Relaxed structures from a DFT study of these cases:
- a Si dangling bond (backed by three Si, a model of the Pb1 centre) with added NH2 near the interface of Si4O5N2 on Si(001)
- a Si dangling bond (backed by three Si, a model of the Pb1 centre) near the interface of Si4O5N2 on Si(001)

They can include metastable forms and reference structures, such as a clean host or a free molecule. Learned potentials proposed many of the starting structures, and made any amorphous part.

A periodic cell (H7N23O54Si154, charge +1, net moment 1 μB), relaxed in r2SCAN:
238
Lattice="11.5491 0 0 0 11.5491 0 -0.5436 -0.5228 28.8671" pbc="T T T"
O 10.879 7.284 0.145
O 0.402 11.273 0.366
O 3.288 11.26 0.369
Si 10.3 11.391 0.502
Si 2.189 3.57 0.644
Si 9.289 3.835 0.562
O 5.131 6.028 0.614
Si 4.939 11.234 0.626
Si 4.586 7.548 0.688
Si 5.187 3.287 0.816
Si 9.444 7.426 0.996
Si 2.296 7.697 1.153
Si 1.848 11.321 1.193
Si 9.557 1.778 1.808
O 5.626 8.088 1.821
Si 1.767 5.557 2.018
Si 9.55 9.558 1.978
Si 5.478 1.458 2.128
Si 5.459 5.231 2.05
Si 1.831 1.841 2.243
Si 9.364 5.503 2.235
Si 5.562 9.666 2.307
Si 1.839 9.465 2.589
Si 7.578 1.717 3.263
Si 11.344 1.86 3.415
Si 7.38 5.6 3.427
Si 11.388 5.556 3.433
Si 7.63 9.653 3.422
Si 3.63 5.567 3.506
Si 3.698 1.73 3.633
Si 11.304 9.465 3.579
Si 3.76 9.579 3.83
Si 7.489 3.646 4.743
Si 7.495 7.603 4.723
Si 7.587 -0.056 4.838
Si 11.345 -0.082 4.821
Si 11.342 7.486 4.84
Si 3.688 3.694 4.924
Si 11.366 3.704 4.871
Si 3.707 7.5 4.911
Si 3.667 -0.069 5.1
Si 9.466 -0.09 6.226
Si 1.736 3.68 6.244
Si 5.637 3.675 6.224
Si 9.405 3.7 6.175
Si 1.729 7.532 6.201
Si 5.648 7.549 6.212
Si 9.396 7.527 6.16
Si 1.668 -0.112 6.267
Si 5.678 -0.105 6.259
Si 1.706 9.474 7.547
Si 9.438 9.481 7.523
Si 1.721 1.784 7.627
Si 5.627 1.785 7.621
Si 9.447 1.806 7.597
Si 1.739 5.625 7.589
Si 5.646 5.621 7.572
Si 9.411 5.624 7.558
Si 5.615 9.485 7.567
Si 3.675 1.755 8.936
Si 3.692 5.631 8.926
Si 11.349 5.631 8.936
Si 3.646 9.496 8.882
Si 7.534 9.492 8.924
Si 11.351 9.486 8.912
Si 7.534 1.769 8.97
Si 11.361 1.781 8.972
Si 7.529 5.627 8.968
Si -0.178 -0.161 10.319
Si 3.653 -0.167 10.293
Si 7.518 -0.157 10.331
Si -0.177 3.698 10.306
Si 3.677 3.68 10.272
Si 7.517 3.688 10.299
Si -0.179 7.586 10.278
Si 3.653 7.595 10.261
Si 7.524 7.582 10.29
Si 9.436 3.643 11.631
Si 1.766 3.658 11.648
Si 5.589 3.686 11.643
Si 9.457 7.607 11.635
Si 5.576 7.66 11.618
Si 1.757 -0.172 11.695
Si 5.558 -0.161 11.671
Si 9.452 -0.156 11.689
Si 1.741 7.561 11.661
Si 9.475 5.615 12.848
Si 5.525 5.697 12.855
Si 5.554 1.758 13.025
Si 1.747 5.589 12.967
Si 1.74 1.753 13.066
Si 9.438 1.757 13.063
Si 1.798 9.462 13.085
Si 5.606 9.523 13.117
Si 9.442 9.494 13.08
Si 7.508 5.774 14.049
Si -0.22 5.435 14.257
Si 3.683 5.673 14.318
Si -0.19 1.703 14.45
Si 7.474 1.72 14.389
Si 3.666 1.807 14.447
Si -0.159 9.418 14.404
Si 3.705 9.458 14.534
Si 7.548 9.625 14.519
Si 7.314 3.855 15.286
Si -0.133 7.362 15.53
Si 7.516 7.549 15.592
Si 3.601 3.804 15.75
Si -0.191 -0.243 15.815
Si 3.727 -0.105 15.826
Si -0.272 3.608 15.839
Si 3.722 7.473 15.879
Si 7.611 -0.019 16.064
Si 9.053 3.853 16.751
Si 5.612 4.442 16.805
Si 9.476 7.082 16.776
Si 1.672 6.875 16.936
Si 1.738 0.168 17.034
H 1.717 1.667 17.038
Si 5.766 6.796 16.951
Si 1.694 4.366 17.073
Si 5.57 -0.051 17.325
N 9.274 5.425 17.401
Si 9.672 -0.046 17.483
O 8.289 2.756 17.781
O 1.355 7.843 18.23
O 5.352 10.1 18.218
O 6.029 3.948 18.349
N 5.639 1.336 18.437
N 9.761 7.626 18.413
O 10.231 1.119 18.527
O 1.979 3.692 18.548
O 6.263 6.97 18.507
O 9.46 10.226 18.461
Si 6.889 2.593 18.615
Si 9.688 5.996 18.942
Si 1.834 -0.066 19.37
O 11.123 5.427 19.438
Si 9.371 8.926 19.424
N 3.549 -0.117 19.623
O 3.4 8.654 19.569
Si 4.415 9.924 19.563
Si 1.79 8.363 19.693
Si 4.529 1.307 19.802
Si 7.12 7.048 19.886
Si 10.853 1.319 20.035
N 1.033 1.475 19.954
Si 1.914 3.023 20.031
N 7.784 8.649 20.014
O 7.394 2.31 20.116
N 8.464 5.902 20.109
N 1.169 9.98 20.055
N 3.475 2.513 20.576
O 1.336 7.085 20.675
O 7.545 -0.314 20.796
Si 0.429 5.68 20.804
O 10.355 9.016 20.764
O 5.401 9.687 20.823
O 10.576 -0.015 20.895
O 10.135 2.498 20.896
H 6.129 6.814 20.936
O 1.309 4.277 20.965
Si 7.007 9.732 21.071
Si 7.039 1.17 21.239
Si -0.124 10.191 21.174
N 5.358 1.145 21.353
Si 8.992 5.624 21.714
N 10.723 5.833 22.003
H 2.888 0.52 22.097
Si 3.872 1.605 22.082
O 8.59 4.142 22.223
Si 9.236 2.664 22.262
O 7.993 1.629 22.459
O 8.106 6.694 22.546
O 7.325 9.271 22.607
O 0.521 10.396 22.658
Si 7.246 7.814 23.315
O 5.663 7.414 23.355
O 10.161 2.453 23.563
O 3.946 2.04 23.656
H 1.085 4.548 23.745
Si 10.942 6.131 23.686
O 10.82 7.728 24.001
Si 0.991 10.905 24.149
H 7.043 4.398 24.311
N 0.823 5.379 24.26
O 3.258 8.119 24.253
O 2.505 -0.073 24.37
O 9.631 5.533 24.453
O 0.048 0.568 24.632
Si 4.713 7.507 24.657
Si 3.577 1.028 24.916
Si 10.468 1.672 24.94
N 7.843 7.744 24.923
N 0.86 9.48 25.085
N 7.088 4.95 25.157
Si 8.372 6.072 25.318
Si 10.881 8.744 25.271
O 4.908 0.25 25.421
O 4.58 6.028 25.354
Si 2.19 8.49 25.429
O 9.781 9.925 25.369
O 9.194 0.921 25.606
N 5.375 8.6 25.818
Si 1.325 5.514 25.906
O 10.98 2.784 25.984
O 1.782 7.051 26.039
Si 7.057 8.816 26.039
N 7.27 10.54 26.045
O 3.027 1.93 26.145
Si 5.711 5.143 26.151
Si 8.905 11.003 26.226
O 2.461 4.454 26.372
O 10.788 7.895 26.635
O 2.938 9.324 26.6
Si 5.92 -0.097 26.657
N 5.083 3.667 26.784
N 8.85 6.117 26.948
Si 3.39 3.28 27
N 0.001 5.25 26.99
Si 4.432 9.078 27.151
O 6.465 1.281 27.318
Si -0.405 3.62 27.346
O 6.262 6.027 27.413
Si 10.451 6.5 27.403
O 7.442 8.36 27.558
O 9.279 10.972 27.817
Si 6.068 2.751 27.916
Si 7.607 6.769 27.941
N 5.064 10.517 27.875
H 1.836 8.275 27.956
O 0.713 2.83 28.2
O 4.301 7.881 28.22
O 9.894 3.607 28.341
O 7.428 3.434 28.466
N 1.16 7.843 28.564
H 0.321 8.397 28.591
N 3.181 2.993 28.727

A periodic cell (H7N23O54Si154, charge +2), relaxed in r2SCAN:
238
Lattice="11.5491 0 0 0 11.5491 0 -0.5436 -0.5228 28.8671" pbc="T T T"
O 10.884 7.286 0.141
O 0.401 11.283 0.377
O 3.29 11.269 0.382
Si 10.298 11.398 0.502
Si 2.191 3.571 0.639
Si 9.288 3.84 0.558
O 5.129 6.028 0.618
Si 4.943 11.24 0.621
Si 4.596 7.551 0.683
Si 5.188 3.286 0.81
Si 9.448 7.429 0.989
Si 2.307 7.707 1.157
Si 1.848 11.327 1.193
Si 9.555 1.784 1.813
O 5.637 8.093 1.815
Si 1.768 5.561 2.027
Si 9.548 9.56 1.979
Si 5.483 1.462 2.133
Si 5.46 5.23 2.051
Si 9.366 5.508 2.234
Si 1.829 1.849 2.253
Si 5.566 9.667 2.307
Si 1.833 9.473 2.601
Si 7.58 1.719 3.267
Si 11.341 1.864 3.418
Si 7.383 5.6 3.426
Si 11.387 5.555 3.434
Si 7.633 9.655 3.425
Si 3.632 5.561 3.508
Si 3.7 1.73 3.633
Si 11.299 9.468 3.584
Si 3.763 9.571 3.83
Si 7.49 3.649 4.747
Si 7.496 7.604 4.725
Si 7.588 -0.055 4.842
Si 11.346 -0.079 4.829
Si 11.343 7.487 4.845
Si 3.688 3.692 4.93
Si 11.366 3.707 4.878
Si 3.709 7.494 4.917
Si 3.665 -0.073 5.101
Si 9.465 -0.09 6.23
Si 1.737 3.679 6.247
Si 5.637 3.675 6.225
Si 9.404 3.701 6.178
Si 1.731 7.531 6.202
Si 5.651 7.549 6.214
Si 9.395 7.527 6.161
Si 1.669 -0.113 6.271
Si 5.679 -0.108 6.259
Si 9.438 9.48 7.525
Si 1.723 1.784 7.631
Si 5.623 1.785 7.622
Si 9.448 1.808 7.599
Si 1.739 5.624 7.591
Si 5.643 5.621 7.573
Si 9.412 5.625 7.559
Si 1.709 9.472 7.551
Si 5.614 9.484 7.57
Si 3.675 1.752 8.939
Si 3.692 5.631 8.927
Si 11.348 5.631 8.936
Si 3.648 9.495 8.886
Si 7.534 9.491 8.925
Si 11.351 9.485 8.912
Si 7.534 1.764 8.968
Si 11.361 1.777 8.973
Si 7.529 5.628 8.965
Si -0.177 -0.163 10.318
Si 3.654 -0.167 10.296
Si 7.517 -0.158 10.33
Si -0.176 3.697 10.302
Si 3.676 3.681 10.272
Si 7.514 3.688 10.293
Si -0.178 7.585 10.276
Si 3.653 7.592 10.262
Si 7.522 7.581 10.287
Si 9.436 3.639 11.626
Si 1.764 3.657 11.648
Si 5.589 3.683 11.642
Si 9.457 7.607 11.632
Si 5.577 7.658 11.619
Si 1.756 -0.173 11.697
Si 5.56 -0.164 11.673
Si 9.452 -0.159 11.685
Si 1.741 7.562 11.661
Si 9.473 5.613 12.84
Si 5.52 5.694 12.852
Si 5.553 1.759 13.023
Si 1.746 5.59 12.962
Si 1.74 1.752 13.063
Si 9.438 1.753 13.057
Si 1.797 9.46 13.085
Si 5.605 9.521 13.116
Si 9.44 9.493 13.076
Si 7.508 5.77 14.049
Si -0.222 5.433 14.255
Si 3.679 5.672 14.319
Si -0.191 1.7 14.449
Si 7.476 1.715 14.389
Si 3.664 1.805 14.448
Si -0.162 9.417 14.405
Si 3.704 9.457 14.535
Si 7.548 9.623 14.519
Si 7.308 3.851 15.282
Si -0.133 7.359 15.526
Si 7.514 7.547 15.588
Si 3.598 3.801 15.747
Si -0.19 -0.245 15.813
Si 3.725 -0.107 15.826
Si -0.271 3.607 15.832
Si 3.72 7.473 15.877
Si 7.61 -0.021 16.062
Si 9.051 3.849 16.753
Si 5.611 4.441 16.806
Si 9.475 7.078 16.777
Si 1.67 6.876 16.939
Si 1.737 0.167 17.037
H 1.711 1.665 17.03
Si 5.766 6.797 16.953
Si 1.694 4.364 17.076
Si 5.568 -0.051 17.328
N 9.273 5.421 17.398
Si 9.674 -0.047 17.488
O 8.286 2.753 17.775
O 1.35 7.845 18.227
O 5.35 10.097 18.213
O 6.03 3.947 18.345
N 5.637 1.336 18.434
N 9.758 7.623 18.41
O 10.23 1.119 18.526
O 1.978 3.687 18.546
O 6.267 6.968 18.503
O 9.46 10.221 18.456
Si 6.888 2.59 18.616
Si 9.686 5.993 18.944
Si 1.834 -0.067 19.375
O 11.123 5.426 19.434
Si 9.37 8.924 19.424
N 3.55 -0.119 19.619
O 3.399 8.651 19.561
Si 4.415 9.921 19.561
Si 1.79 8.362 19.693
Si 4.528 1.306 19.804
Si 7.119 7.046 19.888
Si 10.853 1.318 20.038
N 1.032 1.473 19.953
Si 1.914 3.021 20.033
N 7.783 8.648 20.012
O 7.395 2.308 20.114
N 8.463 5.9 20.108
N 1.169 9.979 20.055
N 3.474 2.512 20.575
O 1.335 7.084 20.67
O 7.544 -0.315 20.791
Si 0.429 5.679 20.803
O 10.356 9.012 20.761
O 5.4 9.685 20.819
O 10.574 -0.019 20.891
O 10.135 2.497 20.895
H 6.124 6.813 20.934
O 1.308 4.276 20.962
Si 7.006 9.732 21.07
Si 7.039 1.168 21.239
Si -0.125 10.188 21.174
N 5.359 1.144 21.352
Si 8.992 5.622 21.715
N 10.724 5.834 22.002
H 2.889 0.519 22.097
Si 3.873 1.605 22.084
O 8.59 4.14 22.222
Si 9.236 2.663 22.263
O 7.993 1.627 22.459
O 8.105 6.692 22.546
O 7.324 9.271 22.605
O 0.519 10.394 22.658
Si 7.245 7.814 23.312
O 5.662 7.413 23.354
O 10.162 2.452 23.563
O 3.946 2.04 23.657
H 1.108 4.568 23.74
Si 10.942 6.132 23.685
O 10.814 7.727 24.006
Si 0.991 10.903 24.148
H 7.038 4.396 24.311
N 0.826 5.388 24.263
O 3.255 8.115 24.254
O 2.505 -0.076 24.37
O 9.632 5.529 24.453
O 0.048 0.565 24.633
Si 4.713 7.507 24.654
Si 3.576 1.026 24.914
Si 10.47 1.672 24.939
N 7.842 7.743 24.921
N 0.86 9.479 25.086
N 7.087 4.948 25.157
Si 8.37 6.071 25.312
Si 10.882 8.743 25.274
O 4.907 0.251 25.423
O 4.579 6.03 25.357
Si 2.19 8.491 25.43
O 9.78 9.922 25.378
O 9.196 0.923 25.61
N 5.375 8.602 25.815
Si 1.328 5.518 25.907
O 10.984 2.784 25.983
Si 7.057 8.817 26.036
N 7.271 10.541 26.046
O 3.026 1.927 26.146
Si 5.71 5.145 26.149
O 1.786 7.055 26.058
Si 8.905 11.005 26.226
O 2.46 4.455 26.377
O 10.797 7.894 26.643
O 2.938 9.328 26.601
Si 5.923 -0.095 26.653
N 5.083 3.668 26.784
N 8.846 6.116 26.945
Si 3.39 3.279 26.993
N 0.003 5.252 26.993
Si 4.433 9.081 27.146
O 6.469 1.282 27.319
Si -0.406 3.621 27.342
O 6.26 6.025 27.416
Si 10.445 6.496 27.396
O 7.44 8.361 27.558
O 9.277 10.977 27.822
Si 6.069 2.751 27.909
Si 7.605 6.771 27.935
H 1.842 8.286 27.941
N 5.064 10.52 27.876
O 0.708 2.831 28.205
O 4.301 7.885 28.22
O 9.892 3.607 28.339
O 7.423 3.437 28.471
N 1.183 7.894 28.592
H 0.31 8.39 28.571
N 3.181 2.992 28.727

A periodic cell (H7N23O54Si154), relaxed in r2SCAN:
238
Lattice="11.5491 0 0 0 11.5491 0 -0.5436 -0.5228 28.8671" pbc="T T T"
O 10.878 7.279 0.15
O 3.294 11.249 0.349
O 0.411 11.261 0.349
Si 10.31 11.379 0.498
Si 2.194 3.566 0.648
Si 9.297 3.826 0.562
O 5.141 6.025 0.604
Si 4.942 11.224 0.626
Si 4.583 7.541 0.686
Si 5.192 3.285 0.819
Si 9.444 7.42 1.003
Si 2.291 7.68 1.145
Si 1.857 11.312 1.186
Si 9.566 1.768 1.798
O 5.617 8.08 1.823
Si 5.465 5.229 2.045
Si 1.774 5.548 2.006
Si 9.558 9.553 1.973
Si 5.48 1.451 2.12
Si 1.841 1.827 2.227
Si 9.369 5.493 2.232
Si 5.563 9.662 2.3
Si 1.853 9.455 2.567
Si 7.583 1.71 3.254
Si 11.354 1.851 3.408
Si 7.385 5.595 3.424
Si 11.397 5.552 3.429
Si 7.634 9.647 3.413
Si 3.636 5.569 3.501
Si 3.701 1.725 3.63
Si 11.318 9.457 3.569
Si 3.764 9.583 3.824
Si 7.495 3.638 4.736
Si 7.501 7.598 4.718
Si 7.591 -0.062 4.83
Si 11.347 7.482 4.831
Si 11.353 11.459 4.807
Si 3.696 3.691 4.912
Si 11.374 3.696 4.86
Si 3.713 7.503 4.9
Si 3.674 -0.07 5.093
Si 9.475 -0.096 6.216
Si 1.743 3.677 6.236
Si 5.642 3.67 6.218
Si 9.412 3.694 6.168
Si 1.736 7.528 6.195
Si 5.651 7.544 6.207
Si 9.404 7.521 6.155
Si 5.683 -0.106 6.255
Si 1.675 11.434 6.259
Si 1.711 9.472 7.539
Si 9.444 9.476 7.518
Si 1.726 1.779 7.619
Si 5.637 1.78 7.617
Si 9.452 1.799 7.59
Si 1.746 5.621 7.583
Si 5.656 5.616 7.567
Si 9.417 5.618 7.553
Si 5.622 9.481 7.561
Si 3.681 1.753 8.929
Si 3.699 5.626 8.921
Si 11.356 5.625 8.932
Si 3.65 9.493 8.875
Si 7.541 9.488 8.92
Si 11.359 9.483 8.908
Si 7.541 1.769 8.968
Si 11.368 1.78 8.967
Si 7.537 5.621 8.966
Si -0.173 -0.164 10.316
Si 3.66 -0.171 10.287
Si 7.525 -0.161 10.329
Si -0.172 3.694 10.305
Si 3.686 3.674 10.27
Si 7.526 3.683 10.301
Si -0.172 7.583 10.275
Si 3.662 7.592 10.256
Si 7.534 7.579 10.288
Si 9.443 3.642 11.632
Si 1.773 3.655 11.644
Si 5.596 3.683 11.641
Si 9.465 7.603 11.634
Si 5.583 7.657 11.613
Si 1.765 -0.174 11.69
Si 5.564 -0.164 11.667
Si 9.458 -0.158 11.689
Si 1.749 7.556 11.657
Si 9.483 5.613 12.851
Si 5.536 5.694 12.854
Si 5.561 1.753 13.023
Si 1.756 5.585 12.967
Si 1.747 1.75 13.065
Si 9.445 1.756 13.064
Si 1.804 9.459 13.081
Si 5.614 9.52 13.114
Si 9.45 9.491 13.079
Si 7.515 5.772 14.047
Si -0.212 5.434 14.255
Si 3.693 5.67 14.313
Si -0.182 1.702 14.447
Si 7.479 1.718 14.386
Si 3.674 1.805 14.443
Si -0.15 9.415 14.401
Si 3.712 9.454 14.53
Si 7.555 9.621 14.517
Si 7.324 3.853 15.287
Si -0.125 7.36 15.529
Si 7.525 7.547 15.593
Si 3.61 3.802 15.748
Si -0.185 -0.245 15.813
Si 3.735 -0.109 15.823
Si -0.265 3.607 15.84
Si 3.73 7.469 15.876
Si 7.619 -0.021 16.062
Si 9.063 3.851 16.747
Si 5.62 4.439 16.803
Si 9.484 7.081 16.771
Si 5.774 6.792 16.947
Si 1.682 6.871 16.93
Si 1.747 0.165 17.029
H 1.73 1.664 17.042
Si 1.702 4.363 17.067
Si 5.579 -0.054 17.319
N 9.281 5.424 17.401
Si 9.677 -0.048 17.477
O 8.299 2.756 17.783
O 1.366 7.837 18.23
O 5.36 10.098 18.219
N 5.648 1.333 18.436
O 6.036 3.945 18.351
N 9.771 7.625 18.413
O 10.238 1.115 18.527
O 1.987 3.692 18.547
O 6.269 6.968 18.507
O 9.467 10.226 18.463
Si 6.898 2.591 18.611
Si 9.697 5.994 18.938
Si 1.841 -0.068 19.363
O 11.132 5.425 19.438
Si 9.38 8.924 19.421
N 3.557 -0.12 19.624
O 3.409 8.652 19.574
Si 4.424 9.922 19.562
Si 1.799 8.359 19.691
Si 4.537 1.305 19.799
Si 7.128 7.044 19.882
Si 10.861 1.316 20.032
N 1.041 1.473 19.953
Si 1.922 3.021 20.027
N 7.793 8.647 20.013
O 7.402 2.307 20.115
N 8.473 5.9 20.106
N 1.176 9.977 20.051
N 3.483 2.511 20.574
O 1.344 7.083 20.676
O 7.553 -0.317 20.797
Si 0.437 5.677 20.803
O 10.362 9.015 20.764
O 5.409 9.686 20.823
O 10.585 -0.016 20.895
O 10.143 2.495 20.894
H 6.14 6.811 20.934
O 1.317 4.274 20.964
Si 7.015 9.729 21.07
Si 7.046 1.167 21.236
Si -0.115 10.189 21.171
N 5.366 1.142 21.351
Si 9 5.623 21.712
N 10.731 5.829 22
H 2.896 0.517 22.094
Si 3.879 1.602 22.079
O 8.597 4.14 22.219
Si 9.243 2.663 22.259
O 8 1.628 22.457
O 8.114 6.694 22.542
O 7.334 9.269 22.606
O 0.533 10.395 22.653
Si 7.256 7.811 23.316
O 5.673 7.411 23.353
O 10.166 2.453 23.562
O 3.954 2.038 23.651
Si 10.95 6.129 23.684
H 1.061 4.52 23.754
O 10.834 7.727 23.991
Si 1 10.904 24.145
O 3.269 8.118 24.246
H 7.059 4.396 24.31
N 0.829 5.37 24.254
O 2.513 -0.072 24.366
O 9.636 5.534 24.447
O 0.054 0.568 24.621
Si 4.723 7.503 24.656
Si 3.586 1.028 24.915
Si 10.476 1.671 24.939
N 7.852 7.742 24.922
N 0.868 9.479 25.078
N 7.1 4.948 25.156
O 4.591 6.023 25.348
Si 8.384 6.071 25.324
Si 10.888 8.743 25.263
O 4.917 0.248 25.415
Si 2.199 8.488 25.423
O 9.789 9.928 25.353
O 9.201 0.919 25.601
N 5.382 8.595 25.816
Si 1.33 5.507 25.902
O 10.992 2.781 25.979
O 1.786 7.045 26.017
Si 7.064 8.813 26.04
N 7.277 10.536 26.038
O 3.034 1.93 26.139
Si 5.721 5.138 26.149
Si 8.912 10.998 26.222
O 2.471 4.451 26.364
O 10.784 7.895 26.622
O 2.946 9.318 26.593
Si 5.926 -0.102 26.656
N 5.092 3.663 26.78
Si 3.397 3.28 27.003
N 0.007 5.246 26.983
N 8.866 6.117 26.951
Si 4.438 9.072 27.152
O 6.47 1.278 27.312
Si -0.396 3.616 27.347
O 6.274 6.026 27.404
Si 10.471 6.506 27.411
O 7.452 8.356 27.556
O 9.288 10.962 27.809
Si 6.074 2.747 27.919
Si 7.619 6.765 27.943
N 5.071 10.511 27.869
H 1.826 8.231 27.955
O 0.725 2.827 28.192
O 4.305 7.872 28.216
O 9.899 3.599 28.335
O 7.438 3.428 28.459
N 1.132 7.781 28.531
H 0.344 8.403 28.616
N 3.188 2.993 28.723

A periodic cell (H7N23O54Si154), relaxed in r2SCAN:
238
Lattice="11.5491 0 0 0 11.5491 0 -0.5436 -0.5228 28.8671" pbc="T T T"
O 10.874 7.273 0.122
O 0.407 11.287 0.344
O 3.312 11.307 0.348
Si 10.31 11.398 0.508
Si 9.301 3.839 0.56
O 5.147 6.042 0.601
Si 4.953 11.246 0.623
Si 2.2 3.577 0.654
Si 4.596 7.561 0.678
Si 5.2 3.299 0.818
Si 9.448 7.43 0.991
Si 2.313 7.723 1.154
Si 1.865 11.319 1.162
Si 9.571 1.786 1.804
O 5.65 8.101 1.798
Si 5.469 5.246 2.041
Si 1.778 5.57 1.996
Si 9.565 9.563 1.968
Si 5.493 1.467 2.12
Si 1.845 1.831 2.22
Si 9.374 5.507 2.229
Si 5.573 9.678 2.291
Si 1.856 9.487 2.574
Si 7.59 1.729 3.257
Si 11.362 1.867 3.408
Si 7.389 5.611 3.421
Si 11.405 5.564 3.423
Si 7.641 9.663 3.41
Si 3.638 5.583 3.494
Si 3.706 1.738 3.623
Si 11.322 9.471 3.571
Si 3.775 9.594 3.818
Si 7.5 3.656 4.736
Si 7.506 7.614 4.715
Si 11.356 -0.075 4.806
Si 7.599 -0.047 4.827
Si 11.353 7.494 4.828
Si 3.7 3.704 4.905
Si 11.378 3.712 4.858
Si 3.717 7.515 4.895
Si 3.683 -0.057 5.088
Si 9.48 -0.081 6.216
Si 1.749 3.692 6.232
Si 5.645 3.686 6.214
Si 9.417 3.709 6.167
Si 1.741 7.541 6.191
Si 9.409 7.535 6.152
Si 5.656 7.558 6.203
Si 1.682 -0.102 6.254
Si 5.689 -0.092 6.251
Si 1.716 9.485 7.535
Si 9.449 9.49 7.515
Si 1.731 1.793 7.614
Si 5.642 1.794 7.613
Si 9.456 1.814 7.589
Si 1.752 5.635 7.579
Si 5.66 5.63 7.564
Si 9.421 5.633 7.552
Si 5.627 9.495 7.558
Si 3.686 1.766 8.925
Si 3.704 5.641 8.919
Si 11.361 5.64 8.929
Si 3.655 9.506 8.871
Si 7.545 9.501 8.917
Si 11.364 9.496 8.905
Si 7.545 1.783 8.965
Si 11.374 1.793 8.964
Si 7.541 5.635 8.963
Si -0.169 -0.15 10.313
Si 3.664 -0.157 10.283
Si 7.529 -0.147 10.326
Si -0.167 3.707 10.301
Si 3.69 3.688 10.266
Si 7.53 3.697 10.298
Si -0.168 7.597 10.272
Si 3.666 7.606 10.254
Si 7.537 7.593 10.285
Si 1.778 3.669 11.641
Si 5.6 3.696 11.638
Si 9.447 3.656 11.629
Si 9.47 7.617 11.631
Si 5.587 7.67 11.611
Si 1.769 -0.161 11.687
Si 5.568 -0.15 11.663
Si 9.462 -0.144 11.685
Si 1.753 7.57 11.654
Si 9.487 5.626 12.847
Si 5.539 5.707 12.851
Si 5.565 1.766 13.02
Si 1.76 5.598 12.963
Si 1.75 1.764 13.061
Si 9.449 1.769 13.06
Si 1.808 9.472 13.078
Si 5.618 9.533 13.111
Si 9.453 9.505 13.076
Si 7.519 5.784 14.043
Si -0.208 5.446 14.251
Si 3.696 5.683 14.311
Si -0.179 1.715 14.443
Si 7.482 1.731 14.382
Si 3.677 1.819 14.44
Si -0.147 9.428 14.397
Si 3.715 9.468 14.527
Si 7.558 9.634 14.513
Si 7.327 3.865 15.283
Si -0.122 7.373 15.525
Si 7.528 7.559 15.589
Si 3.612 3.815 15.746
Si -0.182 -0.231 15.81
Si 3.738 -0.095 15.819
Si -0.262 3.619 15.836
Si 3.733 7.482 15.873
Si 7.622 -0.008 16.058
Si 9.066 3.863 16.743
Si 5.623 4.451 16.799
Si 9.487 7.093 16.767
Si 5.776 6.805 16.942
Si 1.684 6.884 16.927
Si 1.749 0.178 17.026
H 1.732 1.677 17.042
Si 1.704 4.376 17.065
Si 5.581 -0.04 17.315
N 9.284 5.436 17.397
Si 9.68 -0.035 17.474
O 8.303 2.768 17.781
O 1.367 7.85 18.227
O 5.362 10.111 18.214
O 6.039 3.958 18.348
N 5.65 1.346 18.434
N 9.774 7.636 18.409
O 10.24 1.127 18.526
O 1.988 3.708 18.548
O 6.27 6.98 18.503
O 9.472 10.238 18.46
Si 6.901 2.604 18.608
Si 9.699 6.006 18.933
Si 1.843 -0.055 19.36
O 11.133 5.435 19.436
Si 9.383 8.936 19.416
N 3.559 -0.106 19.619
O 3.411 8.665 19.567
Si 4.426 9.936 19.556
Si 1.801 8.373 19.686
Si 4.539 1.318 19.796
Si 7.131 7.057 19.876
Si 10.864 1.327 20.031
N 1.043 1.485 19.951
Si 1.924 3.034 20.027
N 7.795 8.659 20.007
N 1.179 9.989 20.05
O 7.403 2.321 20.113
N 8.476 5.913 20.103
N 3.484 2.522 20.574
O 1.347 7.096 20.673
O 7.555 -0.305 20.793
Si 0.439 5.692 20.799
O 10.364 9.025 20.76
O 5.41 9.698 20.817
O 10.589 -0.005 20.895
O 10.147 2.505 20.895
H 6.143 6.825 20.93
O 1.321 4.289 20.966
Si 7.016 9.741 21.063
Si 7.048 1.18 21.233
Si -0.113 10.199 21.169
N 5.368 1.154 21.349
Si 9.002 5.633 21.707
N 10.734 5.847 22
H 2.898 0.522 22.09
Si 3.88 1.61 22.077
O 8.605 4.15 22.217
Si 9.247 2.67 22.26
O 8 1.639 22.455
O 8.111 6.697 22.541
O 7.331 9.277 22.598
O 0.531 10.397 22.655
O 5.664 7.42 23.345
Si 7.248 7.82 23.306
O 3.95 2.045 23.65
O 10.166 2.456 23.564
H 1.174 4.644 23.702
Si 10.946 6.148 23.682
O 10.808 7.743 23.999
Si 0.999 10.905 24.147
H 7.039 4.402 24.287
N 0.84 5.42 24.259
O 3.253 8.097 24.252
O 2.51 -0.066 24.362
O 9.641 5.537 24.447
O 0.051 0.567 24.626
Si 4.719 7.507 24.654
Si 3.583 1.033 24.915
Si 10.477 1.675 24.942
N 7.847 7.749 24.91
N 7.089 4.951 25.134
N 0.867 9.477 25.08
O 4.586 6.023 25.337
Si 8.369 6.075 25.299
Si 10.889 8.746 25.279
O 4.916 0.259 25.414
Si 2.21 8.511 25.439
O 9.789 9.922 25.391
O 9.204 0.922 25.605
N 5.381 8.6 25.809
Si 1.339 5.52 25.905
O 10.993 2.789 25.98
Si 7.059 8.821 26.03
N 7.276 10.544 26.032
O 3.029 1.937 26.137
Si 5.715 5.139 26.139
O 1.81 7.064 26.086
Si 8.907 11.007 26.236
O 2.473 4.458 26.359
O 10.826 7.875 26.634
O 2.969 9.376 26.56
Si 5.927 -0.093 26.654
N 5.092 3.666 26.773
N 8.84 6.116 26.928
Si 3.398 3.283 27.004
N 0.013 5.257 26.984
Si 4.435 9.088 27.15
O 6.474 1.288 27.306
Si -0.387 3.62 27.349
O 6.266 6.029 27.392
Si 10.431 6.484 27.388
O 7.453 8.361 27.545
H 1.472 7.672 27.709
O 9.268 10.982 27.824
Si 6.079 2.755 27.916
Si 7.605 6.771 27.936
N 5.084 10.521 27.87
O 0.734 2.836 28.193
O 4.312 7.875 28.195
O 9.907 3.619 28.334
O 7.446 3.437 28.449
N 1.231 8.012 28.623
H 0.32 8.435 28.62
N 3.193 3.005 28.723
